Relaxed surfaces of Cs2GeSi (C2/c)

Miller indices refer to the conventional cell with roughly a = 14.4 Å, b = 7.3 Å, c = 13.2 Å, beta = 116.0°. A slab's termination, or an adsorbate's site, needn't be the most stable one. Unless it was free, the lattice is the bulk crystal's, which may come from another functional.

A (100) slab (16 Cs, 8 Ge and 8 Si atoms), relaxed in r2SCAN+rVV10:
32
Lattice="7.3067 0 0 0 13.1329 0 0 0 26.5784" pbc="T T F"
Cs 0.874 1.765 8.052
Cs 6.433 8.332 8.052
Cs 4.755 4.282 8.338
Cs 2.552 10.849 8.338
Si 4.405 0.685 9.113
Ge 1.211 5.463 9.132
Si 2.901 7.251 9.113
Ge 6.096 12.03 9.132
Ge 6.175 0.874 10.841
Ge 1.131 7.441 10.841
Si 2.868 5.699 10.986
Si 4.439 12.266 10.986
Cs 2.554 2.062 11.915
Cs 6.733 4.414 11.94
Cs 4.753 8.629 11.915
Cs 0.574 10.98 11.94
Cs 4.227 5.01 14.638
Cs 3.079 11.577 14.638
Cs 6.207 0.796 14.663
Cs 1.099 7.362 14.663
Si 0.785 3.725 15.592
Si 6.521 10.292 15.592
Ge 2.522 1.983 15.738
Ge 4.785 8.55 15.738
Ge 2.442 3.961 17.446
Ge 4.864 10.527 17.446
Si 0.752 2.173 17.466
Si 6.555 8.739 17.466
Cs 6.206 5.142 18.24
Cs 1.101 11.708 18.24
Cs 4.527 1.093 18.526
Cs 2.779 7.659 18.526

A (201) slab (24 Cs, 12 Ge and 12 Si atoms), relaxed in r2SCAN+rVV10 with the first 28 atoms held:
48
Lattice="7.3067 0 0 3.6534 17.5151 0 0 0 33.4194" pbc="T T F"
Ge 5.003 12.435 12.657
Cs 4.251 8.699 13.045
Cs 0.597 1.138 13.092
Ge 5.003 14.917 13.48
Cs 8.505 16.421 13.95
Si 6.711 13.317 14.23
Si 7.903 7.934 14.334
Cs 6.109 4.83 14.614
Ge 2.304 6.334 15.085
Cs 3.056 2.598 15.473
Cs 3.056 12.552 15.519
Ge 2.304 8.815 15.907
Cs 6.109 10.319 16.378
Si 7.903 7.216 16.658
Si 6.711 1.832 16.761
Cs 4.851 16.244 17.042
Ge 5.003 0.233 17.512
Cs 4.251 6.45 17.947
Cs 7.904 14.012 17.9
Ge 5.003 2.714 18.335
Cs 1.198 4.218 18.805
Si 6.711 1.115 19.086
Si 4.249 13.246 19.189
Cs 2.455 10.143 19.469
Ge 5.957 11.647 19.94
Cs 6.709 7.91 20.328
Cs 3.056 0.349 20.374
Ge 5.957 14.128 20.762
Cs 7.666 2.987 8.078
Si 4.144 2.651 9.567
Cs 6.127 17.058 9.905
Ge 5.812 0.968 10.304
Cs 10.176 14.631 10.605
Ge 5.94 3.473 11.072
Cs 2.197 4.974 11.569
Si 4.194 1.956 11.907
Si 6.701 14.039 11.908
Cs 8.353 10.933 12.234
Cs 9.914 15.63 21.186
Si 3.112 7.092 21.512
Si 4.259 12.524 21.512
Cs 5.11 4.074 21.85
Ge 1.367 5.575 22.347
Cs 8.091 11.932 22.814
Ge 8.802 8.08 23.116
Cs 4.833 9.506 23.515
Si 3.163 6.397 23.853
Cs 6.947 6.061 25.341

A (10-1) slab (16 Cs, 8 Ge and 8 Si atoms), relaxed in r2SCAN+rVV10 with the first 12 atoms held:
32
Lattice="7.3067 0 0 0 14.6503 0 0 0 27.8317" pbc="T T F"
Cs 4.251 1.023 11.868
Cs 6.709 8.348 11.868
Ge 1.35 5.515 12.291
Ge 2.304 12.84 12.291
Cs 4.851 5.209 13.837
Cs 6.109 12.534 13.837
Cs 1.198 2.116 13.994
Cs 2.455 9.441 13.994
Ge 5.003 1.81 15.54
Ge 5.957 9.136 15.54
Cs 0.597 6.303 15.964
Cs 3.056 13.628 15.964
Cs 5.157 6.167 8.562
Cs 5.803 13.493 8.562
Ge 1.474 6.15 9.731
Ge 2.179 13.475 9.731
Cs 0.266 2.849 9.778
Cs 3.387 10.174 9.778
Si 3.119 4.602 10.818
Si 0.534 11.927 10.818
Si 3.127 6.954 11.351
Si 0.526 14.279 11.351
Si 6.78 0.372 16.481
Si 4.18 7.697 16.481
Si 6.772 2.723 17.014
Si 4.188 10.048 17.014
Ge 5.128 1.175 18.101
Cs 3.919 4.477 18.053
Ge 5.832 8.501 18.101
Cs 7.041 11.802 18.053
Cs 1.504 1.158 19.269
Cs 2.15 8.483 19.269

A (20-1) slab (16 Cs, 8 Ge and 8 Si atoms), relaxed in r2SCAN+rVV10 with the first 16 atoms held:
32
Lattice="7.3067 0 0 3.6534 11.9061 0 0 0 32.5908" pbc="T T F"
Ge 1.35 1.487 13.26
Cs 6.109 9.135 13.687
Cs 6.709 4.519 14.009
Si 3.058 3.025 14.13
Si 3.058 0.715 14.89
Cs 10.363 11.127 15.011
Cs 2.455 6.511 15.332
Ge 1.35 2.253 15.76
Ge 5.957 6.998 16.831
Cs 4.851 2.739 17.258
Cs 7.904 10.03 17.58
Si 4.249 8.536 17.701
Si 4.249 6.225 18.461
Cs 7.904 4.731 18.582
Cs 1.198 0.116 18.903
Ge 5.957 7.763 19.331
Cs 6.156 7.615 8.419
Ge 9.709 8.041 9.651
Cs 4.533 10.967 10.369
Si 8.061 9.568 10.647
Cs 3.598 5.205 11.264
Si 7.989 7.231 11.292
Cs 4.92 0.989 11.907
Ge 9.787 8.66 12.193
Ge 4.826 0.591 20.398
Cs 9.693 8.262 20.684
Si 6.625 2.019 21.299
Cs 3.709 4.045 21.327
Si 10.206 11.588 21.943
Cs 6.427 10.189 22.221
Ge 4.905 1.209 22.939
Cs 1.15 1.635 24.172

A (001) slab (8 Cs, 4 Ge and 4 Si atoms), relaxed in r2SCAN+rVV10:
16
Lattice="7.3067 0 0 3.6534 7.1969 0 0 0 27.4233" pbc="T T F"
Cs 6.58 1.764 8.376
Si 3.015 2.422 9.59
Cs 5.077 5.501 9.622
Ge 8.587 4.089 10.195
Ge 1.374 1.707 11.294
Si 3.04 3.462 11.807
Cs 4.801 0.287 11.96
Cs 6.733 3.712 13.36
Cs 4.227 6.414 14.063
Cs 2.506 2.642 15.463
Si 7.92 6.664 15.616
Ge 5.933 1.222 16.13
Ge 9.68 6.037 17.228
Si 4.292 0.507 17.833
Cs 5.883 4.625 17.801
Cs 0.726 1.165 19.047

A (100) slab (24 Cs, 12 Ge and 12 Si atoms), relaxed in r2SCAN+rVV10 with the first 16 atoms held:
48
Lattice="7.3067 0 0 0 13.1329 0 0 0 33.0535" pbc="T T F"
Cs 6.109 0.775 14.693
Cs 4.251 4.95 14.665
Cs 1.198 7.342 14.693
Cs 3.056 11.517 14.665
Si 0.596 3.763 15.58
Si 6.711 10.329 15.58
Ge 2.304 1.999 15.686
Ge 5.003 8.565 15.686
Ge 2.304 4 17.367
Ge 5.003 10.567 17.367
Si 0.596 2.237 17.474
Si 6.711 8.803 17.474
Cs 4.251 1.049 18.388
Cs 6.109 5.224 18.361
Cs 3.056 7.615 18.388
Cs 1.198 11.79 18.361
Cs 0.857 1.765 8.046
Cs 6.45 8.331 8.046
Cs 4.76 4.273 8.35
Cs 2.547 10.84 8.35
Si 4.371 0.682 9.119
Ge 1.232 5.474 9.144
Si 2.936 7.249 9.119
Ge 6.074 12.04 9.144
Ge 6.145 0.9 10.839
Ge 1.162 7.466 10.839
Si 2.883 5.711 11.003
Si 4.423 12.278 11.003
Cs 2.51 2.071 11.901
Cs 6.724 4.456 11.935
Cs 4.797 8.637 11.901
Cs 0.583 11.023 11.935
Cs 6.724 1.543 21.119
Cs 0.583 8.11 21.119
Cs 2.51 3.929 21.153
Cs 4.797 10.495 21.153
Si 2.883 0.288 22.05
Si 4.423 6.854 22.05
Ge 6.145 5.099 22.214
Ge 1.162 11.666 22.214
Ge 1.232 0.526 23.91
Si 4.371 5.317 23.934
Ge 6.074 7.092 23.91
Si 2.936 11.884 23.934
Cs 4.76 1.726 24.703
Cs 2.547 8.292 24.703
Cs 0.857 4.235 25.008
Cs 6.45 10.801 25.008
